Relaxed structures from a DFT study of an adlayer of CH3O on Mo(321)

They can include metastable forms and reference structures, such as a clean host or a free molecule. Learned potentials proposed many of the starting structures, and made any amorphous part.

A slab (C10H30Mo66O10), relaxed in rev-vdW-DF2 with the first 30 atoms held:
116
Lattice="9.9571 0 0 -1.9914 11.1768 0 0 0 27.5" pbc="T T F"
Mo 0 0 6
Mo 7.966 1.863 6
Mo 5.974 3.726 6
Mo 3.983 5.588 6
Mo 1.991 7.451 6
Mo 0 9.314 6
Mo 2.987 0.532 6.841
Mo 0.996 2.395 6.841
Mo 8.961 4.258 6.841
Mo 6.97 6.121 6.841
Mo 4.978 7.983 6.841
Mo 2.987 9.846 6.841
Mo 5.974 1.065 7.683
Mo 3.983 2.927 7.683
Mo 1.991 4.79 7.683
Mo 0 6.653 7.683
Mo 7.966 8.516 7.683
Mo 5.974 10.379 7.683
Mo 8.961 1.597 8.525
Mo 6.97 3.46 8.525
Mo 4.978 5.322 8.525
Mo 2.987 7.185 8.525
Mo 0.996 9.048 8.525
Mo -0.996 10.911 8.525
Mo 3.983 0.266 9.366
Mo 1.991 2.129 9.366
Mo 0 3.992 9.366
Mo 7.966 5.854 9.366
Mo 5.974 7.717 9.366
Mo 3.983 9.58 9.366
Mo 6.981 0.824 10.218
Mo 5 2.683 10.225
Mo 3.003 4.542 10.227
Mo 1.017 6.395 10.218
Mo -0.987 8.27 10.22
Mo 6.991 10.121 10.202
Mo 2.025 8.749 11.05
Mo 0.032 1.307 11.055
Mo 7.997 3.191 11.077
Mo 6.013 5.032 11.114
Mo 4.023 6.886 11.094
Mo 0.028 10.619 11.061
Mo 4.979 0.026 11.824
Mo 1.032 3.766 11.842
Mo 4.988 9.332 11.843
Mo 2.998 1.867 11.875
Mo -0.97 5.601 11.857
Mo 6.984 7.475 11.86
Mo 7.951 0.414 12.725
Mo -0.025 7.87 12.748
Mo 5.965 2.233 12.836
Mo 3.96 4.115 12.809
Mo 1.96 6.034 12.841
Mo 7.941 9.76 12.824
Mo 0.968 1.2 13.442
Mo 2.974 8.669 13.437
Mo 0.965 10.358 13.449
Mo 8.97 2.938 13.45
Mo 4.981 6.762 13.529
Mo 6.988 4.904 13.564
Mo 3.949 1.452 14.393
Mo 1.911 3.338 14.428
Mo -0.01 5.239 14.409
Mo 7.973 7.113 14.412
Mo 5.984 8.98 14.405
Mo 3.922 10.797 14.396
O 7.143 3.052 14.616
O 5.068 4.956 14.579
O 3.06 6.952 14.65
O -0.894 10.643 14.631
O 4.814 0.404 16.024
O 3.016 2.454 15.963
C 7.221 2.658 15.99
O 1.043 4.38 16.035
C 4.811 4.849 15.976
O -0.899 6.271 16.004
C 2.689 7.22 16.007
H 1.769 7.822 15.999
O 7.135 8.218 15.99
O 5.058 10.048 15.97
C -1.202 10.788 16.016
H 8.025 1.911 16.102
H 3.729 4.895 16.138
H 7.704 11.105 16.101
H 1.452 10.018 16.24
H 6.272 2.197 16.301
H 5.181 3.889 16.345
H 1.442 0.381 16.456
H 5.31 5.672 16.505
H 2.496 6.277 16.538
H 3.495 7.785 16.503
H -1.068 9.826 16.535
H 7.446 3.539 16.612
C 2.116 10.661 16.849
H 0.251 2.668 16.939
C 0.367 3.751 17.121
H -0.246 7.927 17.095
H -0.632 4.191 17.248
C -0.369 6.835 17.193
C 6.642 7.719 17.222
H 6.921 6.661 17.349
H 5.544 7.796 17.268
C 5.307 10.516 17.281
H 6.779 0.296 17.444
C 3.211 2.556 17.355
H 0.607 6.385 17.419
H 2.824 10.009 17.384
H 6.387 10.658 17.451
H 3.5 0.023 17.594
H 4.215 2.186 17.622
H 3.117 3.603 17.687
H 2.46 1.957 17.901
H -1.041 6.634 18.044
H 4.94 9.793 18.031
H 0.934 3.901 18.056
H 7.07 8.297 18.062

A slab (C10H30Mo66O10), relaxed in rev-vdW-DF2 with the first 30 atoms held:
116
Lattice="9.9571 0 0 -1.9914 11.1768 0 0 0 27.5" pbc="T T F"
Mo 0 0 6
Mo 7.966 1.863 6
Mo 5.974 3.726 6
Mo 3.983 5.588 6
Mo 1.991 7.451 6
Mo 0 9.314 6
Mo 2.987 0.532 6.841
Mo 0.996 2.395 6.841
Mo 8.961 4.258 6.841
Mo 6.97 6.121 6.841
Mo 4.978 7.983 6.841
Mo 2.987 9.846 6.841
Mo 5.974 1.065 7.683
Mo 3.983 2.927 7.683
Mo 1.991 4.79 7.683
Mo 0 6.653 7.683
Mo 7.966 8.516 7.683
Mo 5.974 10.379 7.683
Mo 8.961 1.597 8.525
Mo 6.97 3.46 8.525
Mo 4.978 5.322 8.525
Mo 2.987 7.185 8.525
Mo 0.996 9.048 8.525
Mo -0.996 10.911 8.525
Mo 3.983 0.266 9.366
Mo 1.991 2.129 9.366
Mo 0 3.992 9.366
Mo 7.966 5.854 9.366
Mo 5.974 7.717 9.366
Mo 3.983 9.58 9.366
Mo 6.996 0.815 10.205
Mo 4.991 2.685 10.231
Mo 3.009 4.535 10.208
Mo 1.006 6.401 10.223
Mo -0.973 8.256 10.205
Mo 6.98 10.131 10.227
Mo 0.029 1.331 11.074
Mo 8 3.175 11.105
Mo 6.004 5.045 11.067
Mo 4.021 6.888 11.057
Mo 2.026 8.759 11.067
Mo 0.033 10.623 11.055
Mo 3.003 1.911 11.829
Mo 4.986 9.353 11.831
Mo 4.99 0.002 11.866
Mo 1.006 3.734 11.881
Mo -0.984 5.612 11.866
Mo 6.983 7.445 11.866
Mo 5.939 2.278 12.723
Mo 7.948 9.737 12.717
Mo 3.966 4.18 12.843
Mo 1.973 6.024 12.76
Mo -0.02 7.913 12.815
Mo 7.936 0.438 12.855
Mo 1.025 1.077 13.447
Mo 4.993 6.805 13.45
Mo 0.98 10.531 13.441
Mo 8.968 3.029 13.547
Mo 2.973 8.501 13.456
Mo 7.003 4.825 13.563
Mo 3.944 1.511 14.409
Mo 2.014 3.394 14.4
Mo 0.039 5.295 14.383
Mo 7.994 7.175 14.397
Mo 5.919 8.954 14.395
Mo 3.96 10.795 14.386
O 9.15 1.173 14.602
O 5.087 5.077 14.632
O 1.115 8.807 14.634
O 7.911 3.848 15.243
H 6.816 2.184 15.803
C 9.23 0.703 15.95
O 5.021 0.625 15.955
O 3.056 2.531 16.023
O 1.114 4.425 15.978
C 4.751 5.252 16.009
O -0.79 6.422 15.953
O 7.109 8.268 15.956
C 0.807 8.967 16.02
O 4.826 9.752 16.017
H 7.867 10.974 15.959
H 3.827 5.846 16.06
H -0.25 9.259 16.105
C 7.289 3.074 16.249
H 8.229 0.448 16.323
H 3.472 8.177 16.255
H 1.444 9.76 16.445
H 4.582 4.271 16.476
H 5.561 5.801 16.518
H 9.69 1.478 16.578
H 0.967 8.017 16.552
H 6.52 3.67 16.762
H 2.242 0.825 16.92
C 4.109 8.855 16.857
H 8.032 2.765 17.004
H 1.837 6.093 17.004
C 2.395 1.901 17.116
C 1.659 5.013 17.15
H 7.559 5.936 17.19
C 8.659 5.892 17.17
C 5.302 0.841 17.323
H 1.413 2.371 17.278
H 8.955 4.842 17.284
C 7.311 8.671 17.295
H 2.611 4.527 17.405
H 4.811 8.235 17.438
H 8.384 8.818 17.502
H 6.773 9.612 17.488
H 6.327 0.507 17.553
H 5.205 1.91 17.573
H 3.474 9.417 17.56
H 4.598 0.272 17.955
H 2.99 2.02 18.037
H 0.969 4.885 17.999
H -0.903 6.476 18.021
H 6.934 7.907 17.997

A slab (C12H36Mo66O12), relaxed in rev-vdW-DF2 with the first 30 atoms held:
126
Lattice="9.9571 0 0 -1.9914 11.1768 0 0 0 27.5" pbc="T T F"
Mo 0 0 6
Mo 7.966 1.863 6
Mo 5.974 3.726 6
Mo 3.983 5.588 6
Mo 1.991 7.451 6
Mo 0 9.314 6
Mo 2.987 0.532 6.841
Mo 0.996 2.395 6.841
Mo 8.961 4.258 6.841
Mo 6.97 6.121 6.841
Mo 4.978 7.983 6.841
Mo 2.987 9.846 6.841
Mo 5.974 1.065 7.683
Mo 3.983 2.927 7.683
Mo 1.991 4.79 7.683
Mo 0 6.653 7.683
Mo 7.966 8.516 7.683
Mo 5.974 10.379 7.683
Mo 8.961 1.597 8.525
Mo 6.97 3.46 8.525
Mo 4.978 5.322 8.525
Mo 2.987 7.185 8.525
Mo 0.996 9.048 8.525
Mo -0.996 10.911 8.525
Mo 3.983 0.266 9.366
Mo 1.991 2.129 9.366
Mo 0 3.992 9.366
Mo 7.966 5.854 9.366
Mo 5.974 7.717 9.366
Mo 3.983 9.58 9.366
Mo 6.983 0.827 10.214
Mo 4.996 2.68 10.222
Mo 3.014 4.533 10.199
Mo 1.011 6.414 10.212
Mo -0.979 8.269 10.217
Mo 6.994 10.123 10.198
Mo 0.037 1.318 11.085
Mo 8 3.189 11.075
Mo 6.012 5.034 11.096
Mo 4.023 6.902 11.088
Mo 2.029 8.776 11.072
Mo 0.038 10.624 11.089
Mo 4.989 0.001 11.838
Mo 1.038 3.749 11.835
Mo -0.989 5.591 11.836
Mo 5.02 9.337 11.836
Mo 3.009 1.884 11.876
Mo 6.991 7.472 11.871
Mo 7.958 0.413 12.669
Mo 1.985 6 12.669
Mo 5.964 2.232 12.796
Mo 3.968 4.171 12.827
Mo -0.01 7.825 12.782
Mo 7.948 9.768 12.819
Mo 0.973 1.192 13.503
Mo 6.988 4.874 13.536
Mo 4.962 6.776 13.513
Mo 1.008 10.459 13.518
Mo 8.993 3.021 13.568
Mo 3.027 8.603 13.568
Mo 3.952 1.455 14.409
Mo 2.048 3.469 14.382
Mo -0.043 5.234 14.386
Mo 7.96 7.079 14.392
Mo 6.045 9.051 14.386
Mo 3.929 10.798 14.396
O 7.082 3.021 14.587
O 5.1 4.976 14.581
O 1.108 8.62 14.552
O -0.867 10.572 14.576
O 9.561 1.687 15.14
O 3.586 7.249 15.134
H 7.343 1.377 15.763
C 6.927 2.385 15.854
O 1.331 4.798 15.893
H 1.453 7.157 15.936
C 0.965 8.136 15.885
O 5.298 10.329 15.904
O 4.829 0.397 16.047
O 3.104 2.552 15.973
C 4.859 4.944 15.985
O 8.862 6.073 16.039
O 7.183 8.22 15.971
C -1.06 10.617 15.985
H 5.866 2.31 16.104
H -0.094 8.007 16.119
H 3.786 5.096 16.15
H 7.83 10.763 16.179
H 1.508 0.281 16.393
C -0.113 2.167 16.447
H 5.169 3.981 16.388
H 7.376 4.681 16.37
C 3.904 7.702 16.441
H -0.715 9.689 16.44
H 5.436 5.741 16.47
H 0.966 2.165 16.649
H 7.459 2.922 16.646
H -0.469 3.196 16.567
H 4.988 7.678 16.62
H 3.574 8.736 16.581
H 1.428 8.831 16.592
C 8.08 5.303 16.93
H 9.345 1.534 17.204
H 3.408 7.068 17.199
H 1.238 10.951 17.229
C 2.336 11.013 17.242
C 1.316 5.073 17.274
C 5.372 10.634 17.276
C 3.35 2.65 17.359
C 7.414 8.286 17.361
H 2.737 10.004 17.409
H 6.724 0.321 17.506
H 0.607 5.889 17.485
H 4.384 2.353 17.588
H 8.719 4.662 17.561
H 2.313 5.398 17.619
H 7.495 5.943 17.606
H 8.359 7.778 17.611
H 6.401 10.902 17.563
H 3.215 3.676 17.716
H 7.491 9.323 17.709
H 2.67 1.994 17.934
H 1.021 4.188 17.868
H 6.595 7.804 17.928
H 5.051 9.783 17.905
H 4.624 0.438 18.121

A slab (C12H36Mo66O12), relaxed in rev-vdW-DF2 with the first 30 atoms held:
126
Lattice="9.9571 0 0 -1.9914 11.1768 0 0 0 27.5" pbc="T T F"
Mo 0 0 6
Mo 7.966 1.863 6
Mo 5.974 3.726 6
Mo 3.983 5.588 6
Mo 1.991 7.451 6
Mo 0 9.314 6
Mo 2.987 0.532 6.841
Mo 0.996 2.395 6.841
Mo 8.961 4.258 6.841
Mo 6.97 6.121 6.841
Mo 4.978 7.983 6.841
Mo 2.987 9.846 6.841
Mo 5.974 1.065 7.683
Mo 3.983 2.927 7.683
Mo 1.991 4.79 7.683
Mo 0 6.653 7.683
Mo 7.966 8.516 7.683
Mo 5.974 10.379 7.683
Mo 8.961 1.597 8.525
Mo 6.97 3.46 8.525
Mo 4.978 5.322 8.525
Mo 2.987 7.185 8.525
Mo 0.996 9.048 8.525
Mo -0.996 10.911 8.525
Mo 3.983 0.266 9.366
Mo 1.991 2.129 9.366
Mo 0 3.992 9.366
Mo 7.966 5.854 9.366
Mo 5.974 7.717 9.366
Mo 3.983 9.58 9.366
Mo 6.984 0.826 10.213
Mo 4.995 2.68 10.22
Mo 3.012 4.533 10.198
Mo 1.009 6.415 10.213
Mo -0.979 8.268 10.22
Mo 6.995 10.122 10.198
Mo 0.039 1.315 11.086
Mo 8.001 3.188 11.074
Mo 6.012 5.034 11.092
Mo 4.021 6.903 11.086
Mo 2.027 8.777 11.074
Mo 0.038 10.622 11.092
Mo 4.987 0.001 11.838
Mo 1.037 3.748 11.836
Mo -0.987 5.59 11.838
Mo 5.02 9.337 11.836
Mo 3.008 1.883 11.873
Mo 6.991 7.472 11.874
Mo 7.959 0.414 12.669
Mo 1.985 6.003 12.669
Mo 5.963 2.231 12.791
Mo 3.965 4.173 12.823
Mo -0.012 7.82 12.79
Mo 7.948 9.761 12.823
Mo 0.975 1.187 13.507
Mo 6.982 4.874 13.528
Mo 4.956 6.775 13.507
Mo 1.008 10.463 13.528
Mo 8.998 3.021 13.568
Mo 3.024 8.609 13.568
Mo 3.96 1.462 14.407
Mo 2.054 3.47 14.38
Mo -0.045 5.225 14.395
Mo 7.942 7.052 14.407
Mo 6.037 9.058 14.381
Mo 3.939 10.813 14.395
O 7.076 3.033 14.558
O 5.098 4.974 14.578
O 1.101 8.622 14.557
O -0.878 10.563 14.579
O 9.561 1.672 15.136
O 3.585 7.259 15.135
H 7.452 1.576 15.936
C 6.939 2.541 15.888
O 1.347 4.801 15.891
H 1.469 7.162 15.933
C 0.961 8.129 15.886
O 5.329 10.389 15.892
O 4.872 0.446 16.049
O 3.136 2.579 15.967
C 4.874 4.984 15.984
O 8.853 6.034 16.049
O 7.116 8.166 15.969
C -1.106 10.573 15.984
H 5.883 2.38 16.116
H -0.096 7.972 16.113
H 3.805 5.144 16.16
H 7.782 10.732 16.158
H 1.466 0.215 16.431
C -0.087 2.147 16.437
H 5.191 4.038 16.419
H 5.456 5.802 16.429
C 3.892 7.732 16.438
H -0.789 9.627 16.42
H 0.994 2.12 16.63
H -0.412 3.186 16.553
H 7.379 3.246 16.601
H 4.972 7.703 16.633
H 1.403 8.831 16.601
H 3.571 8.773 16.552
H 1.236 10.964 17.145
H 9.361 1.534 17.203
H 7.212 5.383 17.156
C 8.308 5.442 17.212
H 3.378 7.122 17.203
C 2.331 11.027 17.207
C 1.376 5.089 17.268
C 5.357 10.68 17.269
C 3.375 2.655 17.356
H 8.701 4.429 17.367
C 7.354 8.245 17.358
H 2.727 10.015 17.363
H 6.7 0.364 17.486
H 0.728 5.95 17.487
H 4.406 2.346 17.584
H 2.395 5.357 17.591
H 8.386 7.94 17.587
H 6.376 10.949 17.592
H 3.246 3.675 17.728
H 7.223 9.266 17.728
H 2.687 1.995 17.918
H 1.037 4.231 17.879
H 6.669 7.583 17.92
H 5.017 9.823 17.881
H 4.582 0.428 18.113
H 8.575 6.02 18.114

A slab (C12H36Mo66O12), relaxed in rev-vdW-DF2 with the first 30 atoms held:
126
Lattice="9.9571 0 0 -1.9914 11.1768 0 0 0 27.5" pbc="T T F"
Mo 0 0 6
Mo 7.966 1.863 6
Mo 5.974 3.726 6
Mo 3.983 5.588 6
Mo 1.991 7.451 6
Mo 0 9.314 6
Mo 2.987 0.532 6.841
Mo 0.996 2.395 6.841
Mo 8.961 4.258 6.841
Mo 6.97 6.121 6.841
Mo 4.978 7.983 6.841
Mo 2.987 9.846 6.841
Mo 5.974 1.065 7.683
Mo 3.983 2.927 7.683
Mo 1.991 4.79 7.683
Mo 0 6.653 7.683
Mo 7.966 8.516 7.683
Mo 5.974 10.379 7.683
Mo 8.961 1.597 8.525
Mo 6.97 3.46 8.525
Mo 4.978 5.322 8.525
Mo 2.987 7.185 8.525
Mo 0.996 9.048 8.525
Mo -0.996 10.911 8.525
Mo 3.983 0.266 9.366
Mo 1.991 2.129 9.366
Mo 0 3.992 9.366
Mo 7.966 5.854 9.366
Mo 5.974 7.717 9.366
Mo 3.983 9.58 9.366
Mo 6.983 0.83 10.207
Mo 4.994 2.676 10.225
Mo 3.011 4.531 10.2
Mo 1.01 6.409 10.222
Mo -0.973 8.264 10.198
Mo 6.992 10.128 10.199
Mo 0.034 1.336 11.068
Mo 8.009 3.192 11.075
Mo 6.019 5.035 11.089
Mo 4.021 6.908 11.086
Mo 2.021 8.784 11.071
Mo 0.032 10.63 11.089
Mo -0.976 5.603 11.837
Mo 5.001 9.342 11.833
Mo 3.002 1.886 11.882
Mo 1.042 3.725 11.859
Mo 6.99 7.466 11.861
Mo 2.982 11.172 11.859
Mo 7.965 0.428 12.669
Mo 1.981 6.011 12.668
Mo 7.931 9.783 12.723
Mo 5.963 2.254 12.809
Mo 3.977 4.196 12.815
Mo -0.026 7.882 12.809
Mo 7.005 4.877 13.523
Mo 4.967 6.779 13.496
Mo 0.993 10.463 13.514
Mo 0.992 1.112 13.58
Mo 9.043 3.018 13.584
Mo 3.042 8.611 13.567
Mo 6.083 9.101 14.349
Mo 4.008 1.513 14.368
Mo 2.064 3.514 14.393
Mo -0.014 5.242 14.389
Mo 7.941 7.055 14.396
Mo 3.987 10.83 14.386
O 7.112 3.045 14.553
O 5.127 4.991 14.585
O 1.114 8.626 14.559
O 9.565 1.649 15.147
O 1.885 0.062 15.224
O 3.647 7.313 15.151
H -1.086 9.454 15.561
H 7.458 1.57 15.915
C 6.999 2.562 15.889
O 3.242 2.708 15.909
O 1.385 4.856 15.895
C 1.026 8.163 15.906
O 5.381 10.405 15.876
O 4.931 0.502 16.006
C 4.947 5.047 15.999
O -1.061 6.077 16.025
H 1.559 7.211 15.952
O 7.02 8.07 15.966
C -0.929 10.427 16.042
H 5.944 2.462 16.157
H 3.885 5.205 16.204
H -0.015 7.995 16.182
H -1.922 10.884 16.152
H 5.539 5.884 16.392
C 0.007 2.055 16.451
H -0.003 3.149 16.536
H 5.284 4.117 16.456
C 3.932 7.783 16.462
H 7.515 3.238 16.577
H 3.626 8.829 16.567
H 1.476 8.895 16.582
H 1.024 1.7 16.669
H 5.004 7.73 16.682
H -0.469 10.292 17.04
H 7.282 5.362 17.134
H 1.291 11.114 17.126
H 9.274 1.641 17.208
C 8.377 5.445 17.181
H 3.385 7.184 17.213
C 2.387 11.115 17.181
C 3.399 2.717 17.31
H 8.801 4.439 17.301
C 1.426 5.164 17.27
C 7.403 8.273 17.314
H 2.739 10.086 17.332
C 5.43 10.7 17.252
H 6.774 0.382 17.477
H 0.784 6.03 17.481
H 8.441 7.951 17.476
H 4.424 2.418 17.576
H 2.449 5.431 17.581
H 7.335 9.326 17.596
H 6.454 10.971 17.553
H 3.233 3.717 17.72
H 2.699 2.018 17.801
H 1.088 4.317 17.895
H 5.102 9.844 17.87
H 6.751 7.689 17.992
H 4.686 0.507 18.076
H 8.637 6.015 18.091

A slab (C12H36Mo66O12), relaxed in rev-vdW-DF2 with the first 30 atoms held:
126
Lattice="9.9571 0 0 -1.9914 11.1768 0 0 0 27.5" pbc="T T F"
Mo 0 0 6
Mo 7.966 1.863 6
Mo 5.974 3.726 6
Mo 3.983 5.588 6
Mo 1.991 7.451 6
Mo 0 9.314 6
Mo 2.987 0.532 6.841
Mo 0.996 2.395 6.841
Mo 8.961 4.258 6.841
Mo 6.97 6.121 6.841
Mo 4.978 7.983 6.841
Mo 2.987 9.846 6.841
Mo 5.974 1.065 7.683
Mo 3.983 2.927 7.683
Mo 1.991 4.79 7.683
Mo 0 6.653 7.683
Mo 7.966 8.516 7.683
Mo 5.974 10.379 7.683
Mo 8.961 1.597 8.525
Mo 6.97 3.46 8.525
Mo 4.978 5.322 8.525
Mo 2.987 7.185 8.525
Mo 0.996 9.048 8.525
Mo -0.996 10.911 8.525
Mo 3.983 0.266 9.366
Mo 1.991 2.129 9.366
Mo 0 3.992 9.366
Mo 7.966 5.854 9.366
Mo 5.974 7.717 9.366
Mo 3.983 9.58 9.366
Mo 6.986 0.824 10.216
Mo 4.998 2.675 10.217
Mo 3.011 4.532 10.196
Mo 1.008 6.415 10.211
Mo -0.978 8.267 10.213
Mo 6.991 10.118 10.205
Mo 0.04 1.317 11.089
Mo 8.003 3.183 11.081
Mo 6.016 5.033 11.09
Mo 4.018 6.902 11.075
Mo 2.019 8.781 11.053
Mo 0.031 10.62 11.097
Mo 1.035 3.749 11.832
Mo -0.983 5.594 11.837
Mo 5.016 9.337 11.839
Mo 2.997 11.175 11.846
Mo 3.008 1.884 11.869
Mo 6.981 7.476 11.884
Mo 7.963 0.396 12.702
Mo 1.993 6.019 12.671
Mo 5.968 2.229 12.792
Mo 3.963 4.176 12.811
Mo -0.004 7.824 12.796
Mo 7.95 9.767 12.828
Mo 0.977 1.192 13.506
Mo 6.995 4.873 13.529
Mo 4.981 6.751 13.485
Mo 3.014 8.588 13.533
Mo 1.03 10.463 13.527
Mo 9.01 3.024 13.572
Mo 3.954 1.485 14.403
Mo 2.046 3.479 14.375
Mo -0.032 5.24 14.396
Mo 7.936 7.064 14.411
Mo 5.952 9.022 14.394
Mo 3.928 10.862 14.405
O -0.862 10.56 14.547
O 7.086 3.039 14.556
O 5.091 4.957 14.557
O 1.109 8.622 14.56
O 9.566 1.658 15.139
O 4.135 7.728 15.265
H 1.645 7.126 15.838
H 7.467 1.589 15.934
C 6.967 2.56 15.891
O 1.366 4.822 15.9
C 1.121 8.088 15.88
O 5.196 10.307 15.943
C -1.084 10.505 15.947
O 3.123 2.587 15.965
C 4.856 4.972 15.957
O -1.073 6.08 16.043
O 7.054 8.104 15.988
O 4.886 0.524 16.052
H 5.914 2.414 16.142
H 3.792 5.176 16.125
H 7.802 10.645 16.125
H 0.099 7.896 16.223
H -0.758 9.538 16.329
H 1.48 0.129 16.436
C -0.058 2.128 16.436
H 5.12 4.01 16.392
H 5.476 5.757 16.405
H 1.023 2.066 16.619
H -0.349 3.178 16.551
H 7.432 3.262 16.59
H 1.629 8.777 16.559
C 4.048 7.699 16.674
H 3.312 6.964 17.033
H 3.751 8.686 17.042
H 7.23 5.417 17.121
H 5.022 7.462 17.117
H 1.266 10.925 17.098
H 9.378 1.536 17.21
C 8.325 5.474 17.192
C 2.356 11.04 17.179
H 8.716 4.458 17.335
C 1.368 5.09 17.282
H 2.801 10.044 17.294
C 5.38 10.735 17.271
C 3.361 2.651 17.354
C 7.386 8.262 17.351
H 6.734 0.429 17.484
H 0.743 5.968 17.497
H 8.441 8.003 17.528
H 6.423 11.039 17.452
H 4.394 2.347 17.579
H 2.386 5.32 17.637
H 3.226 3.668 17.736
H 7.237 9.293 17.687
H 2.678 1.982 17.909
H 0.989 4.236 17.875
H 6.769 7.605 17.992
H 5.127 9.937 17.994
H 4.57 0.418 18.108
H 8.582 6.041 18.104

A slab (C13H39Mo66O13), relaxed in rev-vdW-DF2 with the first 30 atoms held:
131
Lattice="9.9571 0 0 -1.9914 11.1768 0 0 0 27.5" pbc="T T F"
Mo 0 0 6
Mo 7.966 1.863 6
Mo 5.974 3.726 6
Mo 3.983 5.588 6
Mo 1.991 7.451 6
Mo 0 9.314 6
Mo 2.987 0.532 6.841
Mo 0.996 2.395 6.841
Mo 8.961 4.258 6.841
Mo 6.97 6.121 6.841
Mo 4.978 7.983 6.841
Mo 2.987 9.846 6.841
Mo 5.974 1.065 7.683
Mo 3.983 2.927 7.683
Mo 1.991 4.79 7.683
Mo 0 6.653 7.683
Mo 7.966 8.516 7.683
Mo 5.974 10.379 7.683
Mo 8.961 1.597 8.525
Mo 6.97 3.46 8.525
Mo 4.978 5.322 8.525
Mo 2.987 7.185 8.525
Mo 0.996 9.048 8.525
Mo -0.996 10.911 8.525
Mo 3.983 0.266 9.366
Mo 1.991 2.129 9.366
Mo 0 3.992 9.366
Mo 7.966 5.854 9.366
Mo 5.974 7.717 9.366
Mo 3.983 9.58 9.366
Mo 6.985 0.818 10.222
Mo 4.991 2.665 10.233
Mo 3.008 4.52 10.197
Mo 1.011 6.413 10.201
Mo -0.972 8.269 10.197
Mo 6.978 10.125 10.208
Mo 0.052 1.307 11.078
Mo 8.002 3.163 11.071
Mo 5.998 5.04 11.065
Mo 4.001 6.9 11.072
Mo 2.019 8.793 11.07
Mo 0.049 10.613 11.084
Mo 1.033 3.738 11.82
Mo -0.988 5.602 11.812
Mo 5.004 0.009 11.922
Mo 3.04 1.844 11.906
Mo 6.963 7.473 11.86
Mo 5.01 9.351 11.855
Mo 1.98 5.998 12.684
Mo 7.965 9.698 12.743
Mo 7.981 0.398 12.802
Mo 5.979 2.269 12.795
Mo 3.956 4.138 12.809
Mo 0.006 7.811 12.773
Mo 6.972 4.883 13.434
Mo 1.001 1.166 13.481
Mo 8.984 3.029 13.477
Mo 4.957 6.738 13.471
Mo 3.046 8.585 13.558
Mo 1.125 10.432 13.72
Mo 1.971 3.394 14.403
Mo -0.024 5.216 14.379
Mo 7.907 7.05 14.386
Mo 5.904 8.954 14.4
O -0.922 10.487 14.418
Mo 3.885 1.498 14.515
O 4.983 4.956 14.536
O 1.108 8.489 14.541
Mo 4.058 10.985 14.468
O 9.155 1.288 14.646
O 7.139 3.161 14.594
O 4.155 7.753 15.303
H 1.566 6.761 15.5
H 3.45 5.542 15.725
C -1.288 10.141 15.734
C 4.413 5.031 15.835
C 1.216 7.774 15.762
H 7.577 10.178 15.793
O 1.188 11.056 15.762
C 6.883 3.663 15.904
H 6.977 4.755 15.9
H -0.937 9.125 15.915
O 5.472 1.229 15.973
C 8.99 1.522 16.043
O 1.103 4.488 16.007
O 8.858 6.032 15.994
O 6.931 7.9 16.032
O 5.27 10.257 15.993
O 2.895 2.553 16.087
H 5.879 3.385 16.175
H 4.221 4.03 16.225
H 7.928 1.419 16.278
H 9.36 2.532 16.283
H 0.245 7.698 16.264
H 1.94 8.253 16.409
H 5.085 5.582 16.505
H -0.839 10.821 16.46
H 9.562 0.802 16.635
H 7.59 3.262 16.629
C 4.055 7.685 16.716
H 2.566 10.065 16.969
C 1.541 10.47 16.982
H 1.923 1.034 17.113
H 3.357 6.91 17.059
H 5.041 7.469 17.143
H 3.703 8.644 17.107
C 2.189 2.087 17.223
H 0.845 9.657 17.246
C 5.475 1.596 17.339
C 1.55 4.943 17.269
C 8.641 5.558 17.306
C 7.439 8.196 17.32
H 1.259 2.647 17.357
H 8.939 4.503 17.39
H 2.601 4.668 17.438
H 1.452 6.035 17.362
H 8.479 7.867 17.429
C 5.267 10.35 17.405
H 4.873 2.506 17.49
H 7.425 9.27 17.542
H 7.579 5.641 17.591
H 6.497 1.808 17.698
H 3.464 0.023 17.801
H 4.283 10.646 17.778
H 6.003 11.094 17.76
H 5.506 9.393 17.873
H 5.056 0.832 18.006
H -0.725 6.134 18.041
H 2.807 2.209 18.133
H 0.962 4.496 18.088
H 6.842 7.686 18.099
